Relaxed surfaces of Zr4GaC2 (Cmcm)

Miller indices refer to the conventional cell with roughly a = 3.4 Å, b = 11.4 Å, c = 11.9 Å. A slab's termination, or an adsorbate's site, needn't be the most stable one. Unless it was free, the lattice is the bulk crystal's, which may come from another functional.

A (001) slab (4 C, 2 Ga and 8 Zr atoms), relaxed in r2SCAN with the first 5 atoms held:
14
Lattice="3.4245 0 0 1.7122 5.6776 0 0 0 25.1753" pbc="T T F"
Zr 0 0 10.469
C 3.424 4.13 11.182
Zr 1.712 2.701 11.738
Ga 3.424 1.251 13.438
Zr 3.424 4.814 13.438
Ga 1.712 4.399 7.466
Zr 1.712 0.913 7.664
Zr 3.424 3.003 9.185
C 1.712 1.534 9.778
Zr 1.712 2.746 15.115
C 3.424 4.147 15.756
Zr 3.424 0.034 16.335
C 1.712 1.631 17.093
Zr 3.424 2.968 17.661

A (130) slab (20 C, 10 Ga and 40 Zr atoms), relaxed in r2SCAN:
70
Lattice="7.6565 0 0 0 11.8756 0 0 0 26.8362" pbc="T T F"
Ga 7.379 8.907 7.403
Zr 2.478 8.907 7.766
Zr 5.269 7.132 7.884
Zr 5.269 10.682 7.884
C 3.098 6.702 8.147
C 3.098 11.112 8.147
Zr 0.735 6.018 8.545
Zr 0.735 11.795 8.545
C 6.092 0.723 8.578
C 6.092 5.214 8.578
Zr 3.878 1.259 8.929
Ga 1.65 2.969 8.872
Zr 3.878 4.679 8.929
Zr 6.633 2.969 8.979
Ga 5.247 8.907 10.036
Zr 0.318 8.907 10.146
Zr 3.011 7.219 10.392
Zr 3.011 10.595 10.392
C 0.739 6.642 10.656
C 0.739 11.172 10.656
Zr 6.103 5.954 10.913
Zr 6.103 11.859 10.913
C 3.842 0.731 11.118
C 3.842 5.207 11.118
Zr 1.628 1.292 11.378
Zr 1.628 4.646 11.378
Zr 4.354 2.969 11.573
Ga 7.054 2.969 11.699
Ga 2.891 8.907 12.597
Zr 5.601 8.907 12.773
Zr 0.68 7.196 12.874
Zr 0.68 10.617 12.874
C 6.129 6.657 13.201
C 6.129 11.156 13.201
Zr 3.826 0 13.418
Zr 3.826 5.938 13.418
C 1.522 0.72 13.635
C 1.522 5.218 13.635
Zr 6.972 1.258 13.962
Zr 6.972 4.679 13.962
Zr 2.05 2.969 14.064
Ga 4.76 2.969 14.24
Ga 0.598 8.907 15.137
Zr 3.297 8.907 15.264
Zr 6.023 7.23 15.458
Zr 6.023 10.584 15.458
C 3.809 6.668 15.718
C 3.809 11.145 15.718
Zr 1.548 0.016 15.923
Zr 1.548 5.921 15.923
C 6.912 0.704 16.181
C 6.912 5.234 16.181
Zr 4.64 1.281 16.444
Zr 4.64 4.657 16.444
Zr 7.333 2.969 16.69
Ga 2.404 2.969 16.8
Zr 3.774 7.197 17.907
Zr 1.018 8.907 17.857
Zr 3.774 10.616 17.907
Ga 6.001 8.907 17.965
Zr 6.916 0.08 18.292
Zr 6.916 5.858 18.292
C 1.559 6.661 18.258
C 1.559 11.152 18.258
C 4.554 0.764 18.689
C 4.554 5.174 18.689
Zr 2.382 1.194 18.952
Zr 2.382 4.744 18.952
Zr 5.173 2.969 19.07
Ga 0.272 2.969 19.433

A (023) slab (32 C, 16 Ga and 64 Zr atoms), relaxed in r2SCAN:
112
Lattice="6.8489 0 0 1.7122 20.7642 0 0 0 27.9888" pbc="T T F"
Zr 1.713 17.447 7.897
Zr 3.426 2.14 7.976
Zr 6.849 2.191 7.983
Zr 3.325 20.283 8
Zr 6.95 20.283 7.999
Zr 3.425 6.27 8.448
Zr 6.849 6.268 8.45
C 1.711 7.637 8.806
C 5.138 7.636 8.805
Ga 1.725 4.032 9.028
Ga 5.125 4.031 9.029
C 3.314 18.274 9.055
C 6.96 18.275 9.054
C 3.425 0.333 9.201
Ga 1.712 14.622 9.169
C 6.849 0.421 9.307
Zr 3.426 9.253 9.328
Zr 6.849 9.253 9.328
Ga 5.138 14.56 9.312
C 1.713 10.857 9.476
C 5.136 10.861 9.473
Zr 3.42 12.42 9.688
Zr 6.854 12.419 9.686
Zr 5.138 19.042 10.175
Zr 1.712 19.206 10.406
Zr 3.422 16.368 10.456
Zr 6.852 16.369 10.455
Zr 1.715 1.271 10.772
Zr 5.135 1.27 10.772
Zr 1.712 6.84 11.058
Zr 5.137 6.839 11.058
Zr 3.424 4.175 11.24
Zr 6.849 4.178 11.237
Zr 1.716 10.819 11.728
Zr 5.133 10.82 11.726
C 3.422 12.306 12.009
C 6.852 12.301 11.996
C 3.425 2.104 12.245
C 6.849 2.108 12.249
Ga 3.426 8.617 12.261
Ga 6.847 8.623 12.266
Zr 1.707 13.977 12.319
Zr 5.143 13.958 12.346
C 1.711 5.045 12.518
C 5.138 5.045 12.517
Ga 3.489 19.299 12.51
Ga 6.785 19.298 12.511
C 3.423 15.648 12.675
C 6.85 15.652 12.672
Zr 5.132 17.122 13.039
Zr 1.716 17.151 13.042
Zr 1.709 2.982 13.501
Zr 5.14 2.982 13.5
Zr 3.423 0.294 13.712
Zr 6.85 0.251 13.674
Zr 3.424 5.917 13.993
Zr 6.849 5.92 13.996
Zr 6.85 11.544 14.277
Zr 3.423 11.586 14.314
Zr 1.715 8.856 14.488
Zr 5.134 8.856 14.488
Zr 3.42 15.451 14.947
Zr 6.854 15.48 14.949
C 5.136 16.95 15.317
C 1.713 16.954 15.314
C 1.713 6.793 15.471
C 5.135 6.793 15.472
Ga 1.648 13.303 15.479
Ga 5.2 13.304 15.478
Zr 6.843 18.644 15.642
Ga 3.426 3.214 15.722
Ga 6.847 3.221 15.728
C 3.425 9.73 15.74
C 6.849 9.733 15.744
Zr 3.43 18.625 15.67
C 1.715 20.296 15.98
C 5.134 20.3 15.993
Zr 1.708 1.018 16.261
Zr 5.14 1.018 16.263
Zr 6.849 7.663 16.749
Zr 3.424 7.66 16.752
Zr 1.712 4.997 16.931
Zr 5.136 4.999 16.931
Zr 1.71 10.567 17.217
Zr 5.139 10.567 17.217
Zr 1.715 16.234 17.533
Zr 5.133 16.233 17.534
Zr 3.425 13.396 17.583
Zr 6.847 13.56 17.814
Zr 1.717 20.182 18.3
Zr 5.131 20.182 18.303
C 1.711 0.98 18.513
C 5.137 0.976 18.516
Zr 3.425 2.585 18.661
Zr 6.848 2.584 18.661
C 3.424 11.417 18.681
Ga 6.848 18.042 18.677
C 6.848 11.504 18.788
Ga 3.425 17.979 18.82
C 1.822 14.328 18.933
C 5.025 14.327 18.935
Ga 1.7 7.806 18.961
Ga 5.149 7.806 18.96
C 1.713 4.2 19.183
C 5.135 4.201 19.184
Zr 3.425 5.57 19.539
Zr 6.849 5.567 19.54
Zr 3.425 9.647 20.006
Zr 6.848 9.698 20.012
Zr 1.812 12.319 19.989
Zr 5.036 12.318 19.99
Zr 3.424 15.155 20.092

A (131) slab (20 C, 10 Ga and 40 Zr atoms), relaxed in r2SCAN with the first 27 atoms held:
70
Lattice="7.6565 0 0 2.2975 12.1441 0 0 0 27.2356" pbc="T T F"
Zr 3.062 10.551 11.49
C 8.422 11.2 11.866
Zr 6.213 11.678 12.286
Zr 5.269 5.567 12.467
Ga 7.493 7.292 12.532
Zr 8.421 4.214 12.732
C 3.06 4.96 12.654
Zr 2.554 7.261 12.678
Zr 6.631 1.166 12.786
C 6.124 3.467 12.809
Ga 1.692 1.135 12.932
Zr 3.916 2.86 12.997
Zr 5.269 8.893 13.178
C 3.06 9.371 13.598
Zr 8.421 10.02 13.973
C 6.124 10.669 14.349
Zr 3.916 11.147 14.769
Zr 2.971 5.036 14.95
Ga 5.195 6.761 15.015
C 8.419 4.429 15.138
Zr 6.123 3.682 15.215
Zr 7.913 6.73 15.161
Zr 4.334 0.635 15.269
C 3.827 2.936 15.292
Ga 7.051 0.604 15.415
Zr 1.618 2.329 15.48
Zr 2.971 8.362 15.661
Ga 4.336 8.372 7.465
Zr 2.194 6.571 7.564
C 7.691 6.062 7.735
Zr 3.561 2.52 7.83
C 3.065 4.589 7.846
Zr 7.079 8.291 7.817
Ga 6.19 2.361 7.894
Zr 5.36 5.36 8.005
Zr 0.793 3.949 8.099
Zr 2.215 9.982 8.262
C 7.699 10.339 8.664
Zr 5.328 10.946 9.174
C 3.05 11.637 9.397
Zr 6.18 0.051 9.747
Ga 2.189 7.834 10.024
Zr 1.267 1.633 10.146
Zr 7.618 6.108 10.056
C 5.348 5.499 10.201
Zr 4.916 7.804 10.16
C 0.776 3.979 10.335
Zr 3.039 4.766 10.292
Ga 3.964 1.663 10.383
Zr 6.214 3.39 10.511
Zr 7.613 9.404 10.741
C 5.349 9.903 11.119
C 8.425 8.844 16.063
Zr 6.143 9.525 16.432
C 3.847 10.158 16.872
Zr 9.224 10.638 17.233
Zr 8.378 4.502 17.391
Zr 3.864 3.115 17.503
C 6.161 3.909 17.625
Zr 2.087 0.131 17.733
Zr 5.633 6.193 17.676
C 1.486 2.368 17.771
Ga 2.971 6.15 17.758
Zr 6.967 1.89 17.915
Ga 4.759 0.16 18.03
Zr 8.351 7.778 18.047
C 6.192 8.314 18.58
Zr 3.834 8.983 18.702
C 9.15 9.475 19.146
Zr 7.114 10.037 19.582
